Relaxed crystal structures

BaCu8As4 (I4/m), relaxed in PBE:
{"group": "I4/m", "cell": {"a": 10.541, "c": 3.964}, "sites": [["Ba", "2a", 0, 0, 0], ["Cu", "8h", 0.0176, 0.3741, 0], ["Cu", "8h", 0.2149, 0.6713, 0], ["As", "8h", 0.2428, 0.4286, 0]]}

BaRh4O8 (I4/m), relaxed in PBE:
{"group": "I4/m", "cell": {"a": 9.864, "c": 3.191}, "sites": [["Ba", "2a", 0, 0, 0], ["Rh", "8h", 0.8522, 0.6688, 0], ["O", "8h", 0.6438, 0.6939, 0], ["O", "8h", 0.0485, 0.6686, 0]]}

KRu4O8 (I4/m), relaxed in PBE:
{"group": "I4/m", "cell": {"a": 9.949, "c": 3.165}, "sites": [["K", "2a", 0, 0, 0], ["Ru", "8h", 0.8519, 0.6665, 0], ["O", "8h", 0.651, 0.7009, 0], ["O", "8h", 0.0462, 0.6562, 0]]}

KRh4O8 (I4/m), relaxed in PBE:
{"group": "I4/m", "cell": {"a": 10.064, "c": 3.126}, "sites": [["K", "2a", 0, 0, 0], ["Rh", "8h", 0.851, 0.6658, 0], ["O", "8h", 0.6519, 0.7013, 0], ["O", "8h", 0.0449, 0.6612, 0]]}

KTi4O8 (I4/m), relaxed in PBE:
{"group": "I4/m", "cell": {"a": 10.199, "c": 2.997}, "sites": [["K", "2a", 0, 0, 0], ["Ti", "8h", 0.8486, 0.6664, 0], ["O", "8h", 0.6549, 0.7014, 0], ["O", "8h", 0.0398, 0.6667, 0]]}

Ti5Nb8 (I4/m), relaxed in PBE:
{"group": "I4/m", "cell": {"a": 11.803, "c": 3.309}, "sites": [["Ti", "2a", 0, 0, 0], ["Ti", "8h", 0.2315, 0.8502, 0], ["Nb", "8h", 0.3821, 0.0741, 0], ["Nb", "8h", 0.4593, 0.6933, 0]]}

TiV12 (I4/m), relaxed in PBE:
{"group": "I4/m", "cell": {"a": 10.89, "c": 3.011}, "sites": [["Ti", "2a", 0, 0, 0], ["V", "8h", 0.2309, 0.8452, 0], ["V", "8h", 0.384, 0.0767, 0], ["V", "8h", 0.4606, 0.7019, 0]]}

V12Ga (I4/m), relaxed in PBE:
{"group": "I4/m", "cell": {"a": 10.738, "c": 3.056}, "sites": [["Ga", "2a", 0, 0, 0], ["V", "8h", 0.2311, 0.8461, 0], ["V", "8h", 0.3863, 0.0806, 0], ["V", "8h", 0.4591, 0.6982, 0]]}

V12Cr (I4/m), relaxed in PBE:
{"group": "I4/m", "cell": {"a": 10.764, "c": 2.979}, "sites": [["Cr", "2a", 0, 0, 0], ["V", "8h", 0.2318, 0.8452, 0], ["V", "8h", 0.3844, 0.0768, 0], ["V", "8h", 0.4629, 0.6872, 0]]}

Sr9Ca4 (I4/m), no spin, relaxed in PBE:
{"group": "I4/m", "cell": {"a": 16.882, "c": 4.576}, "sites": [["Sr", "2a", 0, 0, 0], ["Ca", "8h", 0.2249, 0.8386, 0], ["Sr", "8h", 0.3866, 0.0883, 0], ["Sr", "8h", 0.4663, 0.6945, 0]]}

Ca12La (I4/m), relaxed in PBE:
{"group": "I4/m", "cell": {"a": 14.13, "c": 5.463}, "sites": [["La", "2a", 0, 0, 0], ["Ca", "8h", 0.2297, 0.8474, 0], ["Ca", "8h", 0.3845, 0.0761, 0], ["Ca", "8h", 0.461, 0.6919, 0]]}
